Relaxed point defects in ZnCa2Se3Ba6O18 (P-3m1)

Each is one defect in a periodic cell, named by the atoms that it adds and removes. Nearby atoms may have rearranged, and its site needn't be the most stable one. Unless it was free, the lattice is the bulk crystal's, which may come from another functional.

One interstitial Se atom (Ba18Ca6O54Se10Zn3, charge +3, atomic moments summing to 0.9 μB), loosely relaxed in r2SCAN:
91
Lattice="8.6144 4.9735 0 0 9.9471 0 0 0 14.1075" pbc="T T T"
Se 8.566 5.003 0.675
Ba 0.034 6.555 1.149
Ba 5.655 6.684 1.124
Ba 2.957 11.618 1.15
O 2.862 6.523 1.171
O 4.394 9.185 1.172
O 1.271 3.955 1.343
O 7.22 4.221 1.279
O 8.568 6.558 1.283
O 1.277 9.209 1.338
O 5.825 11.844 1.342
O 4.528 4.046 1.352
O 7.377 8.98 1.352
Se 0.011 3.454 2.503
Se 2.973 8.233 2.524
Se 5.63 13.187 2.502
O 1.248 2.574 3.42
O 5.745 4.751 3.426
O 1.648 7.518 3.441
O 4.242 7.501 3.409
O 7.374 7.575 3.427
O 2.929 9.738 3.441
O 7.012 12.556 3.418
O 0.029 4.869 3.465
Ba 2.883 4.968 3.518
Ba 5.756 9.944 3.519
O 4.414 12.466 3.465
Ba 8.608 4.98 3.751
Ca 2.85 1.655 4.779
Ca 5.766 6.62 4.766
Ca 8.608 11.628 4.779
O 1.272 0.736 6.007
Ba 5.705 3.301 5.968
O 2.858 3.504 6.043
O 1.588 5.72 6.047
O 4.142 5.716 6.031
O 7.338 5.713 6.011
Ba 2.906 8.272 5.979
Ba 8.611 8.333 5.968
O 0 8.481 6.007
O 5.738 8.479 6.031
O 4.457 10.689 6.047
O 7.011 10.697 6.043
Se 8.613 4.976 7.007
Se 2.865 4.982 7.089
Se 5.735 9.952 7.089
O 1.59 4.244 8.14
O 4.145 4.243 8.128
O 7.318 4.229 8.052
O 2.867 6.459 8.136
O 8.613 6.472 8.052
O 1.284 9.208 8.06
O 4.456 9.212 8.136
O 7.015 9.213 8.128
O 5.736 11.425 8.139
Ba 5.69 6.664 8.241
Ba 2.902 1.686 8.253
Ba 8.607 11.567 8.253
Ca 5.717 3.308 9.445
Ca 8.611 8.319 9.445
Ca 2.87 8.292 9.466
Ba 8.567 5.001 10.099
Ba 2.867 4.988 10.639
Ba 5.731 9.947 10.639
O 5.753 5.167 10.72
O 7.019 7.359 10.721
O 1.575 2.406 10.8
O 4.13 2.435 10.764
O 1.241 7.392 10.776
O 4.449 7.381 10.764
O 8.573 10.129 10.765
O 2.834 10.153 10.778
O 7.32 12.356 10.799
Se 5.735 6.639 11.747
Se 2.89 1.687 11.781
Se 8.6 11.578 11.781
Zn 0.076 9.909 12.576
O 4.459 5.868 12.846
O 7.028 5.893 12.822
O 5.764 8.13 12.847
O 1.644 0.968 12.916
O 2.88 3.239 12.923
O 1.268 5.849 12.857
O 7.252 10.813 12.922
O 4.187 10.902 12.857
O 8.601 13.02 12.912
Ba 5.709 3.308 12.999
Ba 8.606 8.327 13
Ba 2.944 8.249 13.054
Zn 2.876 4.997 14.012
Zn 5.727 9.934 14.013

O in place of one Ba atom (Ba17Ca6O55Se9Zn3, charge -2), loosely relaxed in r2SCAN:
90
Lattice="8.6144 4.9735 0 0 9.9471 0 0 0 14.1075" pbc="T T T"
Ba 5.62 6.534 1.138
Ba 0.021 6.78 1.141
Ba 3.046 11.506 1.21
O 0.006 1.805 1.29
O 1.309 4.063 1.289
O 7.333 9.027 1.277
O 4.47 4.023 1.392
O 7.022 4.074 1.376
O 2.851 6.8 1.378
O 1.621 9.036 1.393
O 4.173 8.984 1.378
O 5.792 11.784 1.378
Se 0.017 3.305 2.315
Se 2.884 8.272 2.385
Se 5.762 13.257 2.382
O 1.288 2.571 3.347
O 0.008 4.774 3.353
Ba 2.891 4.972 3.385
O 7.355 7.55 3.352
Ba 0.008 9.928 3.387
Ba 5.745 9.944 3.383
O 5.749 4.789 3.481
O 1.596 7.545 3.483
O 4.157 7.52 3.468
O 2.905 9.753 3.484
O 4.491 12.5 3.484
O 7.051 12.532 3.468
Ca 2.865 1.661 4.698
Ca 0.001 6.621 4.702
Ca 5.752 6.633 4.702
Ba 5.743 3.324 5.859
Ba 2.866 8.283 5.859
Ba 8.608 8.29 5.885
O 1.26 0.767 6.038
O 2.834 3.497 6.037
O 4.117 5.715 6.036
O 5.731 8.48 6.03
O 7.005 10.69 6.03
O 8.594 13.469 6.038
O 1.551 5.699 6.077
O 7.325 5.752 6.077
O 4.442 10.697 6.059
Se 2.852 4.969 7.082
Se 8.607 4.991 7.084
Se 5.733 9.952 7.065
O 4.139 4.226 8.11
O 7.333 4.25 8.146
O 2.856 6.443 8.145
O 1.279 9.219 8.111
O 4.463 9.213 8.134
O 7.019 9.209 8.102
O 5.738 11.421 8.134
O 0.021 1.494 8.164
Ba 2.859 1.663 8.189
O 1.587 4.207 8.163
Ba 5.715 6.629 8.234
Ba 8.6 11.627 8.236
Ca 5.699 3.311 9.437
Ca 2.853 8.327 9.438
Ca 8.541 8.331 9.496
O 6.912 7.333 10.631
Ba 5.746 9.943 10.624
O 8.588 10.24 10.633
O 3.921 2.479 10.678
Ba 2.877 5.043 10.663
O 5.689 5.147 10.684
O 1.257 7.419 10.685
O 4.407 7.405 10.737
O 2.683 10.284 10.678
O 7.276 12.376 10.739
Ba 8.558 14.882 10.662
O 1.288 2.571 11.173
Se 5.712 6.614 11.728
Se 8.613 11.638 11.73
Se 2.953 11.556 11.908
O 0.435 3.061 12.281
O 4.265 10.799 12.697
O 7.023 5.824 12.769
O 1.339 5.926 12.771
O 4.5 5.903 12.78
O 0.009 8.071 12.782
O 5.731 8.107 12.8
O 7.328 10.876 12.802
O 3.066 3.069 12.968
O 1.746 10.729 12.969
Ba 2.885 8.229 13.122
Ba 5.796 13.279 13.126
Zn 0.035 1.514 13.525
Zn 1.575 4.182 13.524
Zn 7.071 9.179 13.533

O in place of one Ba atom (Ba17Ca6O55Se9Zn3, charge -4), loosely relaxed in r2SCAN:
90
Lattice="8.6144 4.9735 0 0 9.9471 0 0 0 14.1075" pbc="T T T"
O 7.092 8.716 0.332
Ba 2.845 1.658 0.893
Ba 5.665 6.612 1.031
Ba 0.01 6.717 1.031
O 2.867 6.674 1.245
O 7.161 14.075 1.232
O 4.533 4.048 1.328
O 1.618 8.975 1.345
O 4.186 8.953 1.316
O 5.831 11.779 1.295
O 0.024 1.828 1.408
O 1.43 4.029 1.441
O 7.494 9.286 1.593
Se 2.898 8.241 2.328
Se 5.804 13.255 2.314
Se 0.157 3.261 2.451
O 5.838 4.771 3.403
O 1.649 7.484 3.414
O 4.178 7.472 3.387
O 2.923 9.691 3.44
Ba 0.047 9.912 3.436
Ba 5.725 9.945 3.449
O 4.558 12.51 3.424
O 7.106 12.53 3.371
O 1.361 2.492 3.472
O 0.132 4.718 3.527
Ba 2.949 4.951 3.452
O 7.41 7.556 3.463
Ca 0.035 6.603 4.676
Ca 5.793 6.614 4.668
Ca 2.941 11.563 4.675
Ba 0.031 3.292 5.911
Ba 2.889 8.251 5.858
Ba 5.781 13.255 5.852
O 2.892 3.472 5.995
O 1.613 5.691 5.998
O 4.175 5.688 5.991
O 7.363 5.698 5.992
O 0.022 8.457 5.988
O 5.757 8.451 5.995
O 1.307 10.671 6.002
O 4.493 10.661 5.994
O 7.037 10.667 5.991
Se 2.879 4.951 7.047
Se 0.017 9.938 7.048
Se 5.761 9.927 7.048
O 0.007 1.468 8.087
O 1.593 4.214 8.084
O 4.16 4.215 8.068
O 2.878 6.434 8.06
O 1.287 9.19 8.07
O 4.473 9.192 8.071
O 7.037 9.192 8.081
O 5.755 11.41 8.068
O 7.339 14.166 8.056
Ba 2.866 11.595 8.21
Ba 0.009 6.628 8.262
Ba 5.734 6.603 8.256
Ca 2.85 8.256 9.402
Ca 5.752 13.266 9.401
Ca 8.562 8.299 9.534
O 1.605 2.372 10.558
O 4.401 7.284 10.592
O 6.932 7.297 10.632
O 2.874 10.09 10.634
O 4.164 12.336 10.632
O 7.331 12.368 10.632
O 5.699 5.106 10.694
O -0.001 5.225 10.659
O 1.26 7.399 10.69
Ba 5.752 9.925 10.682
Ba 2.808 4.954 10.759
Ba 8.589 5.011 10.772
Se 2.829 1.673 11.622
Se 5.664 6.615 11.73
Se 8.575 11.635 11.755
O 5.554 8.096 12.659
O 7.275 10.954 12.742
O 6.916 5.826 12.807
O 4.378 5.883 12.764
O 1.298 5.995 12.818
O 8.562 13.12 12.765
Ba 5.661 3.313 12.973
O 3 3.474 13
Ba 2.809 8.353 12.978
O 1.331 10.56 13.024
O 4.415 10.725 12.984
Zn 5.804 9.906 13.821
Zn 2.549 4.961 14.038
Zn 8.418 5.283 14.043

O in place of one Ca atom (Ba18Ca5O55Se9Zn3, charge -2), loosely relaxed in r2SCAN:
90
Lattice="8.6144 4.9735 0 0 9.9471 0 0 0 14.1075" pbc="T T T"
Ba 0.005 6.62 1.122
Ba 5.747 6.623 1.137
Ba 2.871 11.596 1.119
O 1.313 4.074 1.22
O 4.417 4.069 1.248
O 8.611 6.772 1.232
O 1.533 9.04 1.24
O 4.171 9.044 1.247
O 7.294 9.045 1.222
O 7.047 14.011 1.249
O 2.874 6.769 1.267
O 5.737 11.734 1.252
Se 5.742 3.316 2.305
Se 2.868 8.289 2.308
Se 8.612 8.289 2.294
O 1.271 2.589 3.326
O 5.737 4.802 3.345
O 7.336 7.558 3.339
O 2.856 9.769 3.336
O 8.611 9.766 3.322
O 7.02 12.534 3.345
O 4.466 2.581 3.353
O 1.593 7.552 3.356
O 4.151 7.567 3.369
Ba 5.74 9.951 3.415
Ba 2.864 4.974 3.456
Ba 8.609 4.976 3.452
Ca 2.818 1.686 4.66
Ca 5.773 6.66 4.701
Ca 8.604 11.575 4.681
Ba 5.739 3.355 5.851
Ba 2.862 8.268 5.869
O 4.329 10.598 5.916
O 6.877 10.782 5.877
O 2.897 3.503 5.983
O 1.61 5.731 5.989
O 4.168 5.724 5.979
O 7.323 5.656 5.995
O 0.027 8.435 5.975
O 1.274 10.657 5.957
O 5.807 8.486 6.088
Ba 8.604 8.287 6.152
Se 0.025 9.892 7.043
Se 5.618 10.059 6.962
Se 2.903 4.982 7.052
O 5.55 11.558 7.932
O 0.028 1.336 8.088
O 4.193 4.234 8.085
O 1.662 4.289 8.085
O 2.94 6.486 8.087
O 1.359 9.146 8.056
O 4.521 9.231 8.119
O 7.094 9.757 8.117
O 7.371 14.077 8.091
Ba 2.737 1.73 8.311
Ba 5.796 6.546 8.308
Ba 0.159 6.669 8.323
O 7.444 8.448 8.542
Ca 5.753 13.219 9.436
Ca 2.936 8.298 9.45
Ba 0.015 0.108 10.619
Ba 2.773 4.888 10.619
Ba 5.941 9.799 10.593
O 1.663 2.343 10.82
O 5.703 5.074 10.825
O 0.045 5.216 10.819
O 4.444 7.307 10.813
O 1.316 7.414 10.797
O 2.924 10.087 10.797
O 4.202 12.295 10.789
O 7.36 12.363 10.782
O 6.979 7.253 10.879
Se 5.717 6.56 11.848
Se 0.026 6.654 11.817
Se 2.92 11.565 11.817
O 2.916 3.158 12.909
Ba 0.014 3.292 12.882
O 4.423 5.836 12.928
O 1.366 5.881 12.923
O 0.013 8.141 12.899
O 5.728 8.125 12.936
O 1.583 10.802 12.913
O 4.22 10.814 12.907
O 7.308 10.844 12.904
O 7.058 5.783 12.963
Ba 2.885 8.274 12.99
Ba 5.752 13.229 12.987
Zn 5.781 9.912 14.044
Zn 0.003 0.006 14.076
Zn 2.852 4.934 14.085

O in place of one Ca atom (Ba18Ca5O55Se9Zn3, charge -4), loosely relaxed in r2SCAN:
90
Lattice="8.6144 4.9735 0 0 9.9471 0 0 0 14.1075" pbc="T T T"
Ba 2.825 1.686 0.99
Ba 5.732 6.641 1.105
Ba 8.593 11.616 1.111
O 7.119 4.113 1.24
O 2.869 6.695 1.235
O 1.229 4.094 1.296
O 4.492 4.091 1.296
O 8.557 6.833 1.288
O 1.578 8.987 1.287
O 4.159 9.007 1.267
O 7.213 9.096 1.261
O 5.764 11.793 1.274
Se 5.749 3.327 2.319
Se 2.866 8.281 2.315
Se 8.581 8.306 2.33
Ba 0.011 0.017 3.439
O 1.247 2.591 3.38
O 4.482 2.587 3.378
O 5.787 4.798 3.373
Ba 2.863 4.96 3.437
O 1.607 7.519 3.364
O 4.139 7.521 3.354
O 7.302 7.585 3.376
O 2.874 9.749 3.374
O 8.56 9.772 3.383
Ba 5.72 9.961 3.443
O 7.043 12.551 3.359
Ca 2.86 1.665 4.648
Ca 5.757 6.643 4.679
Ca 8.612 11.596 4.679
Ba 5.739 3.317 5.868
O 2.917 3.521 5.908
O 7.325 5.668 5.942
O 1.672 5.782 5.869
Ba 2.873 8.298 5.864
O 1.28 10.651 5.944
O 4.201 5.727 5.957
Ba 8.609 8.287 6.001
O 5.722 8.481 5.965
O 4.461 10.697 5.956
O 7.011 10.702 5.977
O 8.611 13.42 5.96
Se 2.905 5.016 6.985
Se 5.719 9.96 7.038
Se 8.601 14.876 7.025
O 1.604 4.34 7.906
O 4.167 4.256 8.038
O 8.594 6.362 8.026
O 2.923 6.502 8.024
O 7.309 14.111 8.05
O 1.274 9.146 8.051
O 4.424 9.222 8.06
O 6.971 9.23 8.052
O 5.707 11.444 8.068
Ba 2.755 1.717 8.175
Ba 5.858 6.693 8.302
Ba 8.609 11.465 8.312
Ca 5.707 3.321 9.399
Ca 2.859 8.271 9.398
O 1.362 3.032 9.8
Ba 5.886 9.853 10.631
O 4.071 2.405 10.675
Ba 2.754 4.965 10.676
Ba 8.543 5.019 10.651
O 5.66 5.131 10.742
O 4.427 7.393 10.743
O 1.228 7.454 10.742
O 2.928 10.079 10.719
O 6.963 7.318 10.78
O 8.609 10.206 10.806
O 7.258 12.359 10.753
O 1.328 2.217 10.986
Se 5.702 6.628 11.799
Se 2.978 11.498 11.768
Se 8.574 11.643 11.81
O 8.526 13.128 12.846
Ba 0.029 3.306 12.948
O 6.97 5.826 12.87
O 4.403 5.93 12.854
O 1.293 5.986 12.885
O 5.743 8.134 12.873
O 7.297 10.86 12.894
Ba 5.64 3.309 12.985
Ba 2.837 8.348 12.984
O 4.451 10.706 12.99
O 2.878 3.507 13.09
O 1.301 10.646 13.08
Zn 8.477 4.935 14.06
Zn 2.831 5.11 14.075
Zn 5.827 9.896 14.069

O in place of one Ca atom (Ba18Ca5O55Se9Zn3, charge -1, atomic moments summing to 0.9 μB), loosely relaxed in r2SCAN:
90
Lattice="8.6144 4.9735 0 0 9.9471 0 0 0 14.1075" pbc="T T T"
Ba 2.863 1.654 1.119
Ba 0.003 6.624 1.123
Ba 5.746 6.623 1.127
O 1.306 4.073 1.223
O 4.417 4.071 1.246
O 8.608 6.775 1.229
O 1.546 9.044 1.243
O 7.288 9.048 1.225
O 7.053 14.01 1.25
O 2.881 6.769 1.261
O 4.187 9.048 1.251
O 5.735 11.732 1.251
Se 2.873 8.287 2.299
Se 8.61 8.288 2.283
Se 5.741 13.256 2.297
O 1.263 2.583 3.338
O 5.739 4.783 3.347
O 7.335 7.557 3.341
O 2.869 9.757 3.343
O 8.604 9.758 3.335
Ba 2.868 4.97 3.438
O 1.602 7.551 3.355
O 4.152 7.562 3.368
Ba 5.744 9.949 3.399
O 4.47 12.523 3.351
O 7.013 12.522 3.354
Ba 8.611 14.911 3.431
Ca 2.845 1.667 4.645
Ca 5.763 6.635 4.681
Ca 8.61 11.58 4.67
Ba 5.745 3.338 5.861
Ba 2.847 8.256 5.863
O 1.282 10.654 5.942
Ba 0.051 3.29 5.958
O 2.9 3.495 5.966
O 1.62 5.731 5.962
O 4.179 5.711 5.989
O 7.329 5.655 5.968
O 0.023 8.43 5.978
O 4.385 10.617 5.956
O 6.969 10.691 5.993
O 5.835 8.455 6.119
Se 2.89 4.976 7.039
Se 0.018 9.904 7.023
Se 5.634 10.01 6.979
O 0.018 1.378 8.043
O 1.632 4.273 8.043
O 5.685 11.441 8.031
O 4.18 4.213 8.08
O 2.927 6.476 8.086
O 1.346 9.18 8.061
O 4.574 9.188 8.141
O 7.357 14.108 8.084
O 7.256 9.566 8.217
Ba 2.714 1.75 8.317
Ba 5.767 6.526 8.299
Ba 0.145 6.691 8.309
O 7.574 8.396 8.718
Ca 5.745 13.231 9.443
Ca 2.913 8.299 9.453
Ba 0.005 0.126 10.613
Ba 2.747 4.902 10.606
Ba 5.84 9.886 10.71
O 1.645 2.36 10.811
O 5.694 5.107 10.801
O 0.005 5.235 10.812
O 4.425 7.328 10.802
O 6.957 7.299 10.85
O 1.289 7.426 10.791
O 2.914 10.105 10.786
O 4.185 12.309 10.786
O 7.342 12.389 10.789
Se 5.699 6.591 11.835
Se 0.005 6.667 11.818
Se 2.894 11.585 11.816
O 2.9 3.171 12.903
O 4.409 5.848 12.91
O 7.049 5.819 12.927
O 1.346 5.891 12.913
O 5.71 8.146 12.925
O 0.004 8.161 12.898
Ba 8.609 8.289 12.871
O 1.569 10.817 12.905
O 4.209 10.826 12.897
O 7.283 10.864 12.914
Ba 2.867 8.284 12.99
Ba 5.741 13.253 12.99
Zn 0.001 0.009 14.063
Zn 2.848 4.953 14.061
Zn 5.757 9.933 14.081

O in place of one Zn atom (Ba18Ca6O55Se9Zn2, charge +2), loosely relaxed in r2SCAN:
90
Lattice="8.6144 4.9735 0 0 9.9471 0 0 0 14.1075" pbc="T T T"
O 8.599 14.55 0.285
O 7.498 4.395 1.018
O 1.099 9.328 0.991
Ba 2.801 1.667 1.072
Ba 0.006 6.581 1.072
Ba 5.803 6.652 1.069
O 1.361 4.159 1.238
O 7.249 9.156 1.235
O 4.54 4.077 1.296
O 2.816 6.886 1.298
O 8.604 6.932 1.327
O 4.055 9.045 1.298
O 5.789 11.869 1.288
Se 0.001 3.373 2.337
Se 5.579 3.227 2.458
Se 3.026 8.196 2.463
O 5.804 4.772 3.295
O 0.002 4.864 3.33
O 1.593 7.607 3.322
O 2.806 9.742 3.301
O 7.014 12.584 3.316
O 1.282 2.65 3.394
O 7.326 7.63 3.389
O 4.391 2.543 3.453
Ba 2.824 4.957 3.495
O 4.219 7.514 3.454
Ba 5.786 9.933 3.494
Ba 0.005 0.059 3.559
Ca 8.613 11.63 4.715
Ca 5.796 6.6 4.753
Ca 2.817 11.572 4.753
Ba 8.611 8.303 5.914
O 2.871 3.483 6.003
O 1.603 5.703 5.98
O 4.157 5.684 5.994
O 7.347 5.687 6.028
Ba 2.871 8.269 5.964
O 0.001 8.462 6.024
O 5.739 8.456 6
O 1.269 10.662 6.033
O 4.454 10.657 5.994
O 7.01 10.677 5.976
Ba 5.741 13.243 5.967
Se 5.74 9.93 7.048
Se 2.874 4.956 7.051
Se 0 9.926 7.099
O 0.002 1.454 8.123
O 1.588 4.229 8.088
O 4.149 4.212 8.098
O 2.88 6.436 8.088
O 1.278 9.19 8.128
O 4.466 9.187 8.097
O 7.026 9.202 8.085
O 5.735 11.41 8.083
O 7.337 14.165 8.128
Ba 8.613 11.581 8.237
Ba 5.746 6.612 8.263
Ba 2.872 11.587 8.266
Ca 0.003 3.272 9.431
Ca 2.862 8.275 9.436
Ca 5.758 13.246 9.436
Ba 2.87 4.937 10.617
Ba 5.747 9.915 10.611
O 1.658 2.392 10.743
O 5.677 5.148 10.747
O 1.281 7.268 10.711
O 6.965 7.37 10.737
O 7.339 12.249 10.709
O 4.414 7.35 10.789
Ba 0 9.941 10.757
O 8.61 10.048 10.761
O 2.943 10.119 10.755
O 4.206 12.325 10.789
Se -0.001 6.542 11.757
Se 5.702 6.623 11.786
Se 2.924 11.595 11.789
O 0.034 8.018 12.723
O 6.922 5.907 12.815
O 1.701 10.88 12.817
O 2.947 3.175 12.879
O 1.311 5.786 12.854
O 4.341 5.854 12.914
O 5.681 8.153 12.874
O 4.284 10.831 12.917
O 7.305 10.789 12.856
Ba 0.001 3.199 12.986
Ba 2.844 8.291 12.965
Ba 5.782 13.283 12.964
Zn 2.802 4.922 13.929
Zn 5.818 9.898 13.924

O in place of one Zn atom (Ba18Ca6O55Se9Zn2, charge -2), loosely relaxed in r2SCAN:
90
Lattice="8.6144 4.9735 0 0 9.9471 0 0 0 14.1075" pbc="T T T"
Ba 2.828 1.749 1.083
Ba 5.819 6.582 1.083
O 0.573 9.109 1.079
O 1.988 9.235 1.108
Ba 8.547 11.604 1.058
O 2.9 6.782 1.237
O 6.841 4.022 1.304
O 4.295 4.087 1.271
O 1.306 4.161 1.256
O 8.608 6.928 1.325
O 4.339 8.987 1.305
O 7.259 9.107 1.26
O 5.632 11.712 1.263
Se 5.656 3.305 2.326
Se 3.011 8.251 2.349
Se 8.596 8.353 2.321
Ba 8.553 5.02 3.349
O 1.603 7.615 3.284
O 4.395 2.577 3.375
O 1.268 2.655 3.401
O 5.659 4.778 3.409
Ba 2.847 4.98 3.435
O 4.177 7.481 3.401
O 7.315 7.624 3.402
O 2.967 9.736 3.396
O 8.601 9.827 3.363
Ba 5.754 9.97 3.45
O 6.945 12.507 3.385
Ca 8.609 11.657 4.647
Ca 2.836 1.651 4.672
Ca 5.764 6.62 4.698
Ba 5.726 3.317 5.86
Ba 2.866 8.3 5.87
Ba 8.607 8.305 5.858
O 1.269 0.742 6.009
O 2.859 3.503 5.997
O 1.584 5.731 5.988
O 4.144 5.721 6.008
O 7.323 5.719 6.031
O 5.73 8.476 6
O 4.454 10.697 6.005
O 7.021 10.694 6
O 8.606 13.452 6.001
Se 2.862 4.979 7.044
Se 5.735 9.951 7.046
Se 8.608 4.975 7.06
O 0 1.47 8.108
O 1.574 4.242 8.08
O 4.139 4.231 8.091
O 2.863 6.453 8.087
O 1.277 9.204 8.092
O 4.451 9.206 8.086
O 7.015 9.207 8.088
O 5.734 11.424 8.092
O 7.335 14.177 8.104
Ba 2.865 1.658 8.248
Ba 8.604 11.601 8.237
Ba 5.737 6.628 8.253
Ca 2.851 8.29 9.42
Ca 8.608 8.261 9.424
Ca 5.75 13.265 9.428
O 1.629 2.416 10.706
Ba 2.868 4.958 10.661
O 5.699 5.162 10.716
O 1.277 7.294 10.689
O 4.432 7.37 10.725
O 6.98 7.383 10.713
Ba 5.733 9.937 10.664
O 2.907 10.136 10.71
O 8.605 10.068 10.725
O 4.175 12.345 10.731
O 7.319 12.264 10.688
Ba 8.612 14.906 10.813
Se 5.702 6.642 11.783
Se 8.602 11.532 11.76
Se 2.905 11.619 11.783
O 1.668 0.963 12.791
O 2.923 3.213 12.833
O 1.323 5.778 12.83
O 4.369 5.88 12.842
O 6.946 5.921 12.793
O 5.686 8.169 12.839
O 7.268 10.749 12.827
O 4.24 10.855 12.847
O 8.6 12.951 12.76
Ba 2.822 8.283 12.94
Ba 8.605 8.212 13.015
Ba 5.792 13.284 13.01
Zn 2.864 4.985 14.095
Zn 5.719 9.942 14.103

O in place of one Zn atom (Ba18Ca6O55Se9Zn2, charge -4), loosely relaxed in r2SCAN:
90
Lattice="8.6144 4.9735 0 0 9.9471 0 0 0 14.1075" pbc="T T T"
Ba 2.767 1.6 1.061
Ba 5.825 6.583 1.069
Ba 8.613 11.716 1.059
O 4.311 4.014 1.299
O 6.861 3.968 1.334
O 1.339 4.208 1.266
O 2.955 6.685 1.252
O 8.605 6.989 1.323
O 1.713 8.956 1.29
O 4.301 9.015 1.252
O 7.28 9.185 1.284
O 5.638 11.667 1.283
Se 5.639 3.257 2.348
Se 2.952 8.241 2.335
Se 8.611 8.407 2.346
Ba 8.604 4.981 3.062
O 1.291 2.656 3.419
O 5.667 4.76 3.427
O 0.004 4.87 3.413
Ba 2.866 4.977 3.426
O 1.634 7.511 3.409
O 4.205 7.517 3.405
O 7.319 7.632 3.426
O 2.925 9.747 3.409
Ba 5.733 9.946 3.426
O 4.403 12.482 3.422
O 6.958 12.475 3.421
Ca 2.827 1.637 4.68
Ca 5.778 6.608 4.68
Ca 8.608 11.653 4.681
Ba 0 3.311 5.846
Ba 5.744 3.316 5.849
Ba 2.867 8.291 5.843
O 1.277 0.738 6.011
O 2.872 3.494 6.012
O 1.587 5.715 6.014
O 4.152 5.716 6.011
O 7.333 5.713 6.017
O 5.738 8.463 6.012
O 4.457 10.685 6.015
O 7.023 10.682 6.011
O 8.613 13.444 6.013
Se 0.001 -0.001 7.051
Se 2.873 4.974 7.052
Se 5.742 9.943 7.052
O 0.004 1.475 8.088
O 1.591 4.236 8.092
O 4.158 4.231 8.09
O 2.876 6.454 8.091
O 1.283 9.207 8.083
O 4.463 9.2 8.093
O 7.028 9.202 8.088
O 5.743 11.423 8.093
O 7.339 14.181 8.089
Ba 0 6.633 8.259
Ba 5.748 6.625 8.263
Ba 2.871 11.602 8.258
Ca 0.007 3.265 9.424
Ca 2.834 8.309 9.423
Ca 5.792 13.283 9.423
O 1.661 2.447 10.682
O 4.222 2.438 10.688
Ba 2.88 4.971 10.678
O 5.686 5.169 10.695
O 1.292 7.288 10.679
O 4.404 7.4 10.7
O 6.978 7.408 10.691
Ba 5.751 9.939 10.678
O 8.61 10.051 10.686
O 2.956 10.155 10.677
O 7.326 12.264 10.687
Ba 0.011 9.943 11.055
Se 0.003 6.511 11.758
Se 5.66 6.678 11.767
Se 2.984 11.663 11.755
O 2.982 3.263 12.833
O 1.326 5.738 12.81
O 6.9 5.963 12.816
O 0.01 7.927 12.777
O 7.285 10.715 12.83
O 4.321 10.898 12.819
O 1.761 10.95 12.776
O 4.304 5.9 12.86
O 5.655 8.238 12.853
Ba 0.003 3.194 13.043
Ba 2.791 8.336 13.035
Ba 5.846 13.32 13.047
O 0.007 0.031 14.082
Zn 2.871 4.972 14.104
Zn 5.742 9.944 14.104

O in place of one Zn atom (Ba18Ca6O55Se9Zn2, charge +1, atomic moments summing to 0.9 μB), loosely relaxed in r2SCAN:
90
Lattice="8.6144 4.9735 0 0 9.9471 0 0 0 14.1075" pbc="T T T"
O 0.002 9.7 0.327
O 7.504 4.341 0.983
O 1.117 9.3 0.983
Ba 2.801 1.665 1.06
Ba 5.816 6.642 1.064
Ba 8.612 11.557 1.063
O 7.239 9.158 1.249
O 4.538 4.079 1.304
O 1.371 4.166 1.252
O 2.823 6.882 1.308
O 8.611 6.945 1.324
O 4.062 9.047 1.303
O 5.781 11.866 1.304
Se 0 3.375 2.332
Se 5.58 3.229 2.46
Se 3.031 8.198 2.459
O 5.798 4.77 3.305
O 0.002 4.857 3.345
O 1.604 7.608 3.332
O 2.815 9.738 3.311
O 7.007 12.58 3.329
O 1.283 2.652 3.401
O 7.329 7.631 3.402
O 4.391 2.55 3.457
Ba 2.822 4.958 3.497
Ba 8.611 5.035 3.516
O 4.22 7.518 3.456
Ba 5.788 9.929 3.491
Ca 8.613 11.631 4.715
Ca 5.797 6.601 4.753
Ca 2.816 11.572 4.754
Ba 8.613 8.3 5.917
O 2.874 3.48 6.003
O 1.601 5.702 5.978
O 4.161 5.682 5.992
O 7.343 5.687 6.029
Ba 2.873 8.265 5.968
O -0.001 8.457 6.024
O 5.74 8.455 6.001
O 1.27 10.66 6.028
O 4.454 10.658 5.993
O 7.011 10.678 5.978
Ba 5.743 13.242 5.964
Se 2.875 4.956 7.049
Se 0 9.926 7.093
Se 5.739 9.929 7.05
O 1.59 4.226 8.085
O 4.151 4.211 8.094
O 2.884 6.437 8.083
O 8.613 6.426 8.118
O 1.278 9.189 8.121
O 4.463 9.188 8.097
O 7.028 9.202 8.085
O 5.732 11.412 8.081
O 7.335 14.164 8.122
Ba 0.003 6.606 8.247
Ba 5.743 6.616 8.269
Ba 2.866 11.583 8.271
Ca 0.001 3.272 9.438
Ca 2.859 8.273 9.441
Ca 5.756 13.246 9.442
Ba 2.87 4.947 10.622
Ba 5.746 9.915 10.621
O 1.658 2.396 10.731
O 0.001 5.09 10.748
O 5.679 5.147 10.744
O 1.281 7.283 10.702
O 6.959 7.367 10.729
O 2.94 10.121 10.744
O 7.335 12.256 10.701
O 4.415 7.347 10.78
Ba 0.006 9.925 10.787
O 4.2 12.321 10.78
Se 0.001 6.562 11.757
Se 5.697 6.621 11.79
Se 2.918 11.592 11.791
O 1.323 5.778 12.844
O 6.926 5.912 12.811
O 0 7.973 12.776
O 7.298 10.754 12.84
O 1.692 10.888 12.815
O 2.949 3.18 12.873
O 4.339 5.855 12.914
O 5.672 8.154 12.872
O 4.285 10.831 12.917
Ba 0.001 3.219 12.981
Ba 2.827 8.296 12.953
Ba 5.788 13.269 12.96
Zn 2.798 4.919 13.911
Zn 5.827 9.892 13.906
